Relaxed surfaces of NaMg4Al5BeZn5Li4Te20 (I-4)

Miller indices refer to the conventional cell with roughly a = 14.0 Å, c = 12.3 Å. A slab's termination, or an adsorbate's site, needn't be the most stable one. Unless it was free, the lattice is the bulk crystal's, which may come from another functional.

A (122) slab (25 Al, 5 Be, 20 Li, 20 Mg, 5 Na, 100 Te and 25 Zn atoms), relaxed in r2SCAN with the first 40 atoms held:
200
Lattice="18.6409 0 0 -7.8981 29.7635 0 0 0 23.9503" pbc="T T F"
Te -2.936 12.769 11.79
Te -0.626 18.888 11.819
Zn 18.082 0.162 11.936
Te 13.653 6.947 11.946
Te 11.596 14.203 11.948
Mg 10.009 16.501 11.93
Te 1.43 24.724 11.865
Te 11.395 0.96 12.002
Te 7.302 2.409 12.012
Zn 9.873 3.165 12.016
Mg 5.691 4.745 11.997
Zn 1.564 6.203 11.987
Al 16.182 7.719 11.986
Te 9.481 8.108 11.951
Li 12.004 9.131 12.009
Na 7.898 10.606 12.016
Te 1.172 11.353 12.047
Al -0.41 13.501 12.02
Li 14.191 15.073 12.026
Te 7.254 15.95 12.04
Be 5.924 18.047 12.016
Al 1.87 19.483 11.963
Te -4.936 20.11 12.049
Li -2.317 21.011 12.036
Zn 8.16 24.007 12.046
Al 3.949 25.487 12.016
Li -0.183 26.971 11.995
Te -6.917 27.701 12.005
Mg -4.187 28.476 12.023
Al 13.95 1.72 12.098
Te 3.002 3.954 12.091
Te 5.058 9.789 12.137
Zn 3.787 12.05 12.097
Te 3.52 17.425 12.076
Te 9.495 21.703 12.094
Mg 12.181 22.464 12.116
Te 5.558 23.399 12.061
Te 7.591 29.333 12.079
Te -0.962 5.637 12.158
Te -2.784 26.043 12.161
Te -0.449 5.644 6.893
Te 1.591 24.126 7.162
Te 7.545 15.908 7.34
Te 11.392 0.585 7.365
Te 5.503 9.856 7.421
Te 1.455 11.149 7.381
Te -0.551 18.514 7.437
Te 9.87 21.809 7.362
Te 5.846 23.084 7.423
Na 0.181 26.724 7.442
Te 7.804 28.978 7.377
Te 3.509 4.037 7.463
Te 13.636 6.517 7.472
Te 11.59 14.203 7.544
Te 3.497 17.192 7.514
Te -2.907 12.403 7.625
Te -2.864 26.043 7.63
Te -6.803 27.569 7.577
Te 7.091 2.429 7.667
Te 9.424 8.125 7.665
Te -4.842 20.148 7.679
Li 16.226 7.363 7.759
Li -0.347 13.15 7.902
Li 3.945 25.075 7.894
Li 13.921 1.304 7.966
Al 1.74 5.828 8.011
Mg 9.827 2.597 8.122
Al 3.794 11.55 8.23
Mg 14.255 14.545 8.229
Zn 9.993 16.143 8.171
Zn 1.821 19.095 8.24
Al 8.194 23.531 8.181
Be 5.698 4.286 8.291
Mg 12.116 8.572 8.261
Zn 7.927 10.17 8.261
Al 5.921 17.622 8.275
Mg -2.143 20.591 8.284
Zn 12.24 22.143 8.257
Zn -4.322 28.001 8.318
Al 10.128 29.403 8.251
Na 17.217 4.197 9.418
Zn 0.969 23.509 9.498
Te 8.627 12.213 9.607
Li 2.673 2.52 9.671
Te 6.366 6.104 9.667
Li 4.884 8.423 9.737
Mg 0.623 9.811 9.676
Be 15.262 11.36 9.726
Al 11.151 12.766 9.719
Li 7.029 14.4 9.677
Te 10.725 18.075 9.719
Li 9.178 20.341 9.684
Zn 2.962 29.287 9.659
Te 4.244 0.269 9.784
Al 6.821 0.9 9.798
Te 0.101 1.526 9.763
Zn 13.279 5.393 9.755
Al 8.939 6.709 9.83
Te -2.102 9.213 9.839
Zn -1.089 17.334 9.759
Al 13.297 18.72 9.837
Te 2.375 21.027 9.849
Mg 5.071 21.827 9.777
Al -3.16 24.784 9.846
Te 8.773 25.438 9.845
Zn 11.335 26.229 9.809
Mg 7.038 27.805 9.775
Te 10.554 4.619 9.896
Te 2.3 7.561 9.86
Te 12.801 10.723 9.886
Te 4.442 13.416 9.901
Te 0.172 14.969 9.876
Mg 2.839 15.754 9.906
Te -3.719 16.668 9.865
Te -5.762 24.039 9.889
Te 4.381 26.988 9.877
Te 0.419 28.59 9.875
Te 14.454 3.078 9.965
Te 6.572 19.38 10.008
Te -1.61 22.677 9.953
Te 6.412 19.581 13.9
Te 0.007 1.753 14.018
Te 0.129 14.92 14.111
Te 10.562 18.139 14.137
Te 2.353 20.992 14.056
Te 8.671 25.534 14.106
Te 10.252 4.68 14.184
Mg 13.02 5.396 14.19
Zn 8.694 7.004 14.177
Te 2.101 7.708 14.19
Te -1.984 9.166 14.183
Te 12.332 10.745 14.229
Mg 15.045 11.453 14.172
Zn 10.822 13.003 14.207
Te 4.291 13.728 14.162
Al 6.848 14.466 14.244
Te -3.985 16.646 14.216
Te -2.055 22.696 14.165
Mg 0.714 23.251 14.167
Be -3.485 24.778 14.213
Al 11.161 26.223 14.229
Te 4.459 26.807 14.234
Te 0.208 28.541 14.236
Te 4.132 0.369 14.251
Zn 6.675 1.053 14.285
Al 2.543 2.487 14.257
Te 14.471 3.028 14.324
Te 6.17 6.27 14.294
Al 4.668 8.465 14.34
Zn 0.62 9.935 14.283
Al 8.932 20.32 14.332
Te -5.852 24.116 14.294
Mg 2.944 29.116 14.295
Li 17.084 4.058 14.414
Te 8.336 12.355 14.385
Li 2.712 16.013 14.426
Zn 13.156 18.828 14.352
Li 4.971 21.961 14.436
Li 7.07 27.78 14.382
Na -1.12 17.624 14.633
Al 11.735 8.749 15.712
Al 13.889 14.817 15.735
Al -0.546 26.545 15.673
Be 13.774 1.301 15.822
Al 9.722 2.7 15.768
Zn 15.998 7.266 15.849
Zn -0.652 13.144 15.75
Zn 9.782 16.293 15.753
Mg 9.804 29.601 15.801
Mg 3.472 11.697 15.856
Mg 5.556 17.917 15.901
Al -2.503 20.87 15.928
Zn 3.677 24.933 15.904
Mg 1.223 5.726 15.958
Zn 1.666 19.423 15.998
Li 5.513 4.372 16.144
Li 7.63 10.383 16.108
Li 11.864 22.179 16.089
Li -4.584 28.285 16.083
Te -2.974 26.089 16.216
Te 9.366 8.24 16.412
Te -7.151 27.548 16.42
Te 11.469 0.991 16.54
Te 7.342 2.318 16.507
Te 2.909 3.66 16.526
Te 13.446 7.001 16.488
Te -3.174 12.927 16.54
Te 11.451 14.384 16.455
Te 7.335 15.818 16.465
Te -4.897 20.202 16.496
Na 7.75 23.787 16.513
Te 1.097 24.79 16.5
Te 5.056 9.627 16.609
Te 0.841 11.213 16.562
Te 9.395 21.231 16.612
Te 7.233 29.396 16.644
Te -1.298 5.413 16.844
Te 3.051 17.437 16.767
Te 4.884 23.034 16.891
Te -0.714 19.484 17.058

A (100) slab (10 Al, 2 Be, 8 Li, 8 Mg, 2 Na, 40 Te and 10 Zn atoms), relaxed in r2SCAN with the first 44 atoms held:
80
Lattice="12.1337 0 0 0 14.1511 0 0 0 31.2563" pbc="T T F"
Na 0 0 12.09
Al 6.067 0 12.09
Be 3.033 7.076 12.09
Zn 9.1 7.076 12.09
Te 1.658 9.062 12.664
Te 10.564 2.395 12.83
Te 7.602 9.176 12.811
Te 4.497 1.973 12.864
Al 0.019 4.321 13.439
Li 3.013 11.327 13.495
Zn 9.176 11.271 13.489
Mg 5.993 4.232 13.587
Te 4.409 6.502 14.077
Te 7.637 13.378 14.063
Te 10.599 6.355 14.191
Te 1.569 13.412 14.486
Al 6.048 8.425 14.845
Li 9.12 1.405 14.915
Mg 0.074 8.572 14.934
Zn 2.957 1.399 14.971
Te 1.512 3.575 15.49
Te 4.555 10.475 15.591
Te 10.622 10.751 15.665
Te 7.579 3.501 15.766
Li 3.053 5.671 16.341
Zn 9.024 5.677 16.286
Mg 6.141 12.655 16.322
Al 12.115 12.802 16.412
Te 7.636 7.815 16.771
Te 4.532 0.72 17.065
Te 10.476 0.573 17.179
Te 1.57 7.849 17.193
Mg 12.06 2.844 17.669
Al 6.086 2.754 17.817
Li 9.08 9.9 17.761
Zn 3.11 9.956 17.767
Te 4.497 4.68 18.427
Te 10.564 5.103 18.393
Te 1.535 12.05 18.445
Te 7.724 12.165 18.593
Zn 3.033 0 19.166
Be 9.1 0 19.166
Al 0 7.076 19.166
Na 6.067 7.076 19.166
Te 7.467 6.018 7.457
Te 7.334 10.355 8.176
Te 4.201 3.788 8.342
Zn 8.491 8.178 8.613
Al 5.292 6.04 8.845
Mg 6.841 3.504 8.906
Li 8.636 12.298 9.43
Te 10.645 7.43 9.946
Te 7.592 0.936 10.009
Te 4.091 7.941 10.042
Mg 5.944 10.053 10.524
Li 3.279 3.318 10.823
Al 11.69 9.399 11.194
Zn 8.635 2.898 11.344
Te 10.604 11.697 11.264
Te 4.484 12.3 11.26
Te 7.37 5.134 11.36
Te 1.526 5.189 11.517
Te 7.593 1.886 19.74
Te 1.303 1.942 19.896
Zn 2.568 4.178 19.912
Te 10.551 8.927 19.997
Te 4.537 9.53 19.992
Al 5.623 11.828 20.062
Li 9.345 3.758 20.434
Mg 12.011 11.174 20.732
Te 1.525 6.14 21.247
Te 10.158 13.286 21.214
Te 4.578 13.797 21.31
Li 2.569 8.929 21.826
Mg 0.774 3.571 22.35
Al 11.359 1.036 22.411
Zn 2.424 13.049 22.644
Te 10.267 3.288 22.914
Te 1.267 10.872 23.08
Te 1.4 1.057 23.8

A (122) slab (25 Al, 5 Be, 20 Li, 20 Mg, 5 Na, 100 Te and 25 Zn atoms), relaxed in r2SCAN with the first 80 atoms held:
200
Lattice="18.6409 0 0 -7.8981 29.7635 0 0 0 25.7711" pbc="T T F"
Te -2.936 26.225 11.421
Te 7.273 2.581 11.451
Te 9.328 8.416 11.496
Mg 17.907 0.194 11.561
Be 13.822 1.739 11.648
Al 9.769 3.176 11.594
Al 11.847 9.18 11.648
Li 7.715 10.664 11.626
Te 0.981 11.394 11.636
Zn -0.559 13.618 11.567
Te 11.395 14.416 11.633
Te 7.302 15.865 11.643
Zn 9.873 16.621 11.648
Mg 5.691 18.201 11.628
Zn 1.564 19.66 11.618
Te -4.988 20.403 11.577
Al -2.459 21.176 11.617
Te 9.481 21.565 11.582
Li 12.004 22.587 11.64
Na 7.898 24.062 11.648
Te -7.045 27.66 11.579
Te 11.418 1.117 11.707
Te 2.962 3.803 11.68
Li 5.581 4.703 11.667
Te -1.248 5.396 11.725
Mg 1.439 6.157 11.747
Te 13.456 7.091 11.692
Zn 16.058 7.7 11.677
Mg 3.711 12.169 11.655
Te -3.152 13.025 11.71
Al 13.95 15.176 11.729
Te 3.002 17.41 11.722
Te 1.172 24.81 11.678
Zn 3.787 25.507 11.728
Al -0.41 26.957 11.651
Li -4.45 28.53 11.657
Te 7.254 29.406 11.671
Te 5.114 9.736 11.792
Te -0.962 19.094 11.79
Te 5.058 23.245 11.768
Te 14.282 3.19 13.61
Te -2.048 9.309 13.64
Te 0.007 15.145 13.686
Na 6.476 1.027 13.837
Al 16.808 3.922 13.841
Te 10.174 4.625 13.769
Li 12.768 5.494 13.847
Mg 8.587 6.922 13.751
Be 4.501 8.468 13.837
Al 0.448 9.904 13.783
Al 2.527 15.908 13.837
Li -1.605 17.393 13.816
Te 10.301 18.122 13.826
Mg 13.031 18.897 13.844
Zn 8.761 20.347 13.757
Te 2.075 21.145 13.823
Te -2.018 22.593 13.833
Zn 0.552 23.349 13.837
Mg -3.629 24.929 13.818
Zn 10.885 26.388 13.808
Te 4.333 27.132 13.767
Al 6.862 27.904 13.806
Te 0.16 28.293 13.771
Li 2.683 29.316 13.83
Te -0.251 1.774 13.868
Zn 2.364 2.471 13.918
Te 5.832 6.371 13.861
Te 2.098 7.846 13.896
Te 12.282 10.531 13.87
Li 14.901 11.432 13.856
Te 8.072 12.124 13.914
Mg 10.759 12.886 13.937
Te 4.136 13.82 13.882
Zn 6.737 14.428 13.866
Te 6.169 19.754 13.9
Al 4.63 21.904 13.918
Te -6.318 24.138 13.912
Te 3.636 0.21 13.958
Te -4.207 16.464 13.982
Te 8.359 25.822 13.979
Te 15.656 6.583 8.007
Te 8.718 25.461 8.97
Te 6.172 6.178 9.244
Te 8.337 12.152 9.239
Te 0.074 14.403 9.223
Te 6.382 19.349 9.192
Te 4.054 0.221 9.305
Te -0.067 1.653 9.27
Te 2.119 7.482 9.279
Te -2.028 8.869 9.34
Te 4.347 13.483 9.291
Te 2.086 20.674 9.267
Te -5.836 24.065 9.346
Li 16.751 3.954 9.446
Te 10.419 4.602 9.443
Te 12.228 10.496 9.374
Te 10.442 17.912 9.388
Te -2.188 22.593 9.428
Te 4.258 26.613 9.414
Te 14.325 2.743 9.501
Te -4.283 16.391 9.493
Na -1.239 17.046 9.499
Te 0.107 28.322 9.473
Mg 13.372 5.277 9.582
Li 2.419 15.42 9.827
Li 4.608 21.454 9.767
Li 6.869 27.349 9.763
Mg 0.549 22.736 9.915
Al 10.974 25.798 9.88
Al 2.305 1.922 10.017
Zn 8.692 6.41 9.966
Zn 10.732 12.513 10.024
Al 6.703 13.926 10.01
Al 8.721 19.73 10.03
Zn 6.489 0.585 10.079
Al 4.556 7.923 10.074
Zn 0.551 9.374 10.063
Mg 14.825 10.984 10.061
Zn 12.928 18.375 10.132
Be -3.625 24.405 10.066
Mg 2.811 28.744 10.086
Te 5.006 9.982 15.698
Te 0.757 11.498 15.805
Te 9.324 21.945 15.833
Te -1.266 5.39 15.934
Te 9.155 8.547 15.939
Mg -0.959 13.701 15.919
Te 7.222 15.963 15.919
Mg 13.644 1.884 15.996
Zn 9.428 3.434 16.025
Te 2.873 4.196 15.994
Te 13.355 7.097 16.037
Li 3.43 12.281 15.966
Te 15.011 13.088 16.045
Be 13.729 15.164 16.035
Al 9.733 16.644 16.046
Te 0.947 24.86 15.999
Mg 3.719 25.601 16.02
Zn -0.623 27.184 15.997
Te -7.219 27.894 15.999
Te 7.335 29.338 16.016
Zn 17.833 0.364 16.1
Te 10.929 1.16 16.056
Al 5.45 4.873 16.063
Al 7.527 10.717 16.132
Te 11.329 14.544 16.113
Te -1.2 18.929 16.081
Mg 1.546 19.488 16.12
Te -5.194 20.552 16.068
Zn -2.646 21.21 16.095
Al 11.865 22.679 16.08
Te 5.153 23.212 16.145
Te -3.15 26.454 16.108
Te 6.939 2.765 16.203
Zn 11.762 9.216 16.239
Te 2.979 17.06 16.174
Li 5.609 18.192 16.193
Li 7.768 24.263 16.244
Al -4.653 28.649 16.161
Li 1.367 6.617 16.377
Na 16.306 8.264 16.586
Al 14.719 10.719 17.442
Al 12.546 5.258 17.511
Al -2.038 16.972 17.513
Al 2.432 28.931 17.536
Mg 2.063 2.118 17.641
Zn 16.599 3.595 17.554
Zn 8.454 6.684 17.562
Zn 1.967 15.087 17.623
Mg 8.36 20.023 17.6
Be 4.446 21.482 17.63
Al 0.402 22.873 17.563
Zn 6.679 27.451 17.688
Mg 4.458 8.352 17.837
Mg 10.54 25.913 17.768
Li 6.217 0.788 17.908
Li 10.344 12.587 17.909
Li 12.595 18.715 17.892
Li -3.811 24.544 17.944
Zn 1.991 10.816 18.022
Na 6.163 14.025 18.08
Te 14.191 16.529 18.055
Te 10.031 17.972 18.241
Te 0.057 28.412 18.227
Te 10.116 4.795 18.264
Te 6.032 6.152 18.318
Te 12.205 10.671 18.297
Te 2.145 21.158 18.345
Te -1.976 22.489 18.306
Te 4.129 27.179 18.336
Te 3.64 0.05 18.426
Te 18.081 1.648 18.371
Te 14.089 3.354 18.359
Te 7.848 11.598 18.45
Te -0.504 15.107 18.367
Te 5.789 19.798 18.449
Te 12.226 23.847 18.351
Te 3.222 13.07 18.625
Te 1.924 8.379 18.712
Te 8.03 25.598 18.683

A (310) slab (15 Al, 3 Be, 12 Li, 12 Mg, 3 Na, 60 Te and 15 Zn atoms), relaxed in r2SCAN with the first 40 atoms held:
120
Lattice="12.1337 0 0 -6.0669 22.3749 0 0 0 26.4476" pbc="T T F"
Te 1.569 4.419 11.885
Te -4.497 17.79 12.032
Te 1.512 22.366 12.011
Zn 2.957 2.237 12.101
Te 7.602 8.967 12.134
Te 1.658 13.253 12.069
Li 3.013 15.665 12.142
Li 9.12 2.249 12.156
Li 3.013 6.71 12.165
Zn 9.176 6.765 12.153
Te 1.658 9.122 12.238
Zn -3.033 11.187 12.154
Be 3.033 11.187 12.154
Te 7.602 13.408 12.173
Zn -2.957 15.61 12.154
Li -3.013 20.126 12.151
Zn 2.957 20.138 12.206
Te 1.512 0.009 12.296
Te 7.637 4.585 12.275
Te 1.569 17.956 12.422
Te 4.409 11.272 14.219
Te 4.497 2.359 14.281
Te -1.569 6.981 14.335
Al 0.019 9.001 14.304
Al 6.048 13.338 14.34
Mg -0.074 22.362 14.31
Te 10.564 1.969 14.447
Na 0 4.475 14.391
Al 6.067 4.475 14.391
Te -1.535 11.168 14.374
Mg 0.074 13.506 14.378
Te 4.555 15.52 14.4
Te -1.512 15.805 14.382
Mg 6.141 17.818 14.404
Al -0.019 17.987 14.442
Te 4.532 20.157 14.408
Te 4.497 6.591 14.501
Mg 5.993 8.963 14.473
Al -6.048 22.324 14.478
Te -1.658 20.053 14.563
Te 1.835 17.818 6.784
Te 1.412 8.788 7.408
Te 7.46 13.435 7.402
Te 1.419 0.075 7.527
Te 7.633 4.264 7.472
Te 1.474 4.469 7.638
Te 7.665 0.192 7.75
Te 1.389 13.431 7.74
Te -4.66 18.093 7.732
Te 7.431 9.048 7.767
Li 2.915 20.033 7.765
Li 8.811 6.642 7.937
Li 2.777 11.07 7.927
Li -3.255 15.658 8.04
Zn 2.562 15.774 7.951
Zn 2.584 2.203 8.328
Be 8.611 2.323 8.284
Zn 2.624 6.769 8.291
Zn 8.515 11.336 8.251
Zn -3.478 20.305 8.36
Na 0.383 17.906 9.373
Mg 6.013 13.449 9.682
Te 10.51 2.339 9.817
Al -0.014 4.435 9.812
Mg 6.232 4.519 9.753
Mg 0.141 8.923 9.796
Al 0.034 22.348 9.761
Mg 12.062 0.003 9.866
Al 6.031 9.026 9.902
Al 0.047 13.399 9.918
Te 4.475 15.766 9.884
Al 6.052 17.865 9.855
Te -1.454 20.247 9.937
Te 4.593 2.181 10.012
Te -1.487 6.631 9.981
Te 4.616 6.796 9.99
Te -1.548 11.217 9.972
Te 4.438 11.113 10.141
Te -1.419 15.528 10.087
Te 4.51 20.015 10.093
Te 7.668 4.402 16.501
Te 1.598 8.971 16.46
Zn 9.001 11.253 16.523
Te 7.528 13.375 16.481
Te -4.355 22.233 16.519
Zn 9.181 2.237 16.615
Te 1.598 17.894 16.587
Be -3.044 20.136 16.607
Zn 3.074 20.116 16.607
Li 3.166 2.179 16.704
Zn 3.022 6.726 16.706
Li 9.184 6.721 16.69
Li -3.027 15.573 16.677
Zn 3.233 15.679 16.663
Te 1.554 22.352 16.688
Te 7.583 8.97 16.81
Li 3.268 11.195 16.788
Te 1.632 13.498 16.785
Te -4.417 18.059 16.775
Te 1.66 4.459 16.983
Mg 11.754 0.16 18.207
Mg 5.632 4.382 18.293
Mg -0.419 8.925 18.254
Al -0.439 13.505 18.279
Mg -0.494 17.804 18.318
Al 5.62 18.116 18.264
Al -0.468 22.335 18.285
Al -0.413 4.626 18.389
Al 5.574 8.996 18.442
Te -1.822 20.204 18.82
Te -1.701 11.334 18.862
Te 10.433 2.44 19.004
Te 4.417 6.751 19.027
Te 4.415 16.038 19.008
Te 4.355 20.24 18.984
Na 6.031 13.365 19.067
Te 4.537 2.025 19.238
Te -1.637 6.665 19.237
Te -1.66 15.513 19.227
Te 4.319 10.907 19.366

A (101) slab (10 Al, 2 Be, 8 Li, 8 Mg, 2 Na, 40 Te and 10 Zn atoms), relaxed in r2SCAN with the first 43 atoms held:
80
Lattice="11.7019 0 0 -3.1454 11.2712 0 0 0 33.0954" pbc="T T F"
Al 1.153 0.818 11.74
Te 2.923 7.569 12.034
Zn 0.44 8.55 12.264
Te 5.444 3.779 12.437
Mg 2.865 4.829 12.772
Te 7.621 0.091 12.895
Zn 5.316 1.232 13.232
Te 6.969 7.988 13.502
Al 4.503 8.923 13.703
Te 9.624 4.585 13.857
Li 7.015 5.321 14.118
Te 0.443 0.592 14.199
Na 9.436 1.72 14.567
Te -0.489 8.35 14.77
Zn 8.72 9.391 14.937
Te 2.017 4.858 15.452
Al -0.459 5.774 15.46
Te 4.435 1.248 15.746
Li 1.854 2.139 15.94
Te 3.727 8.549 16.199
Mg 1.236 9.824 16.474
Te 5.846 5.165 16.621
Be 3.585 6.162 16.87
Te 8.355 1.613 17.318
Al 5.998 2.636 17.366
Te 7.897 9.295 17.477
Li 5.296 10.2 17.769
Te -1.376 5.533 17.928
Mg 7.744 6.575 18.143
Te 0.791 1.876 18.484
Zn 10.073 2.992 18.687
Te 0.209 9.696 19.081
Te 2.751 6.076 19.208
Al -2.266 10.603 19.173
Li 0.176 6.986 19.652
Te 5.119 2.36 19.869
Mg 2.495 3.419 20.091
Te 4.313 9.878 20.303
Zn 1.934 11.032 20.623
Te 6.788 6.368 20.807
Al 4.299 7.314 20.951
Te 9.214 2.794 21.246
Zn 6.731 3.774 21.476
Te -0.362 9.937 7.425
Te 2.282 6.261 7.716
Te 4.805 2.773 8.162
Al 0.452 7.755 8.417
Te 4.069 10.167 8.45
Li 2.393 3.759 8.732
Mg 4.877 0.143 8.929
Te 6.241 6.568 9.133
Zn 3.887 7.77 9.281
Be -1.653 9.535 9.336
Te 8.733 3.166 9.597
Al 6.268 4.026 9.889
Te 8.193 10.866 9.96
Li 8.407 0.476 10.224
Te -1.175 7.361 10.481
Mg 7.568 8.249 10.802
Te 1.111 3.377 11.116
Zn 10.256 3.957 11.431
Te 0.502 11.153 11.605
Te 8.583 10.23 21.665
Mg 9.175 0.043 21.987
Te -0.795 6.69 22.157
Zn 8.486 7.666 22.495
Te 1.536 3.102 22.71
Al -0.915 4.224 22.929
Li 1.81 0.451 23.036
Te 1.121 10.658 23.166
Zn 3.44 4.639 23.443
Te 3.315 7.142 23.373
Al 6.136 0.844 23.958
Te 5.768 3.474 24.009
Li 5.288 8.601 24.546
Te 8.402 0.095 24.693
Mg 7.916 5.099 24.913
Te 7.796 7.775 25.046
Na -0.841 7.037 25.169
Te 10.281 3.947 25.448
